Relaxed surfaces of BeCdGe2P4 (I-4)

Miller indices refer to the conventional cell with roughly a = 5.5 Å, c = 10.8 Å. A slab's termination, or an adsorbate's site, needn't be the most stable one. Unless it was free, the lattice is the bulk crystal's, which may come from another functional.

A (100) slab (4 Be, 4 Cd, 8 Ge and 16 P atoms), relaxed in r2SCAN+rVV10:
32
Lattice="5.427 0 0 0 10.7048 0 0 0 25.5101" pbc="T T F"
P 3.391 7.279 7.548
P 2.192 8.965 7.693
Ge 5.054 2.178 8.334
Cd 0.018 8.168 8.609
Ge 3.056 0.244 8.874
Be 2.937 5.679 8.962
P 4.154 4.095 9.71
P 1.079 1.086 9.92
P 1.394 6.607 10.105
P 4.184 9.514 10.351
Cd 2.646 2.638 11.214
Ge 5.341 5.29 11.395
Ge 2.744 8.04 11.419
Be 0.107 10.679 11.543
P 4.211 1.235 12.73
P 1.413 9.415 12.714
P 1.3 4.063 12.796
P 3.93 6.587 12.78
Be 2.606 5.327 13.967
Ge 5.396 2.687 14.091
Ge 2.799 10.642 14.115
Cd 0.068 7.991 14.296
P 3.957 4.162 15.159
P 1.319 1.255 15.405
P 1.634 6.438 15.59
P 3.986 9.448 15.8
Be 5.204 0.327 16.548
Ge 5.084 5.596 16.636
Cd 2.695 2.816 16.901
Ge 3.086 7.531 17.176
P 0.522 3.612 17.817
P 4.749 1.926 17.962

A (100) slab (6 Be, 6 Cd, 12 Ge and 24 P atoms), relaxed in r2SCAN+rVV10 with the first 20 atoms held:
48
Lattice="5.427 0 0 0 10.7048 0 0 0 30.6235" pbc="T T F"
P 1.376 9.478 12.46
P 4.208 1.226 12.617
P 3.932 6.579 12.579
P 1.338 4.126 12.736
Ge 2.713 0 13.955
Ge 0 2.676 13.955
Be 2.713 5.352 13.955
Cd 0 8.029 13.955
P 4.089 4.126 15.174
P 1.219 1.226 15.293
P 1.495 6.579 15.33
P 4.051 9.478 15.45
Be 0 0 16.668
Cd 2.713 2.676 16.668
Ge 0 5.352 16.668
Ge 2.713 8.029 16.668
P 1.376 9.478 17.887
P 4.208 1.226 18.044
P 3.932 6.579 18.006
P 1.338 4.126 18.163
P 3.381 1.767 7.27
P 1.86 3.435 7.419
Ge 5.372 2.543 8.54
Cd 0.602 8.702 8.615
Ge 2.4 10.673 8.608
Be 2.477 4.819 8.942
P 4.251 4.163 9.761
P 1.46 6.562 9.802
P 4.036 9.542 9.959
P 1.051 1.202 10.063
Cd 2.727 2.688 11.191
Ge 2.755 8.01 11.182
Ge 0.02 5.404 11.276
Be 5.347 10.649 11.321
Ge 2.693 0.052 19.347
Be 2.793 5.297 19.303
Ge 5.385 2.658 19.441
Cd 5.413 8.04 19.432
P 1.662 6.554 20.561
P 4.105 4.189 20.665
P 1.253 1.209 20.821
P 3.89 9.515 20.862
Be 0.236 10.171 21.681
Cd 2.112 3.35 22.008
Ge 0.314 5.321 22.016
Ge 2.768 7.896 22.083
P 0.853 8.788 23.204
P 4.76 7.119 23.353
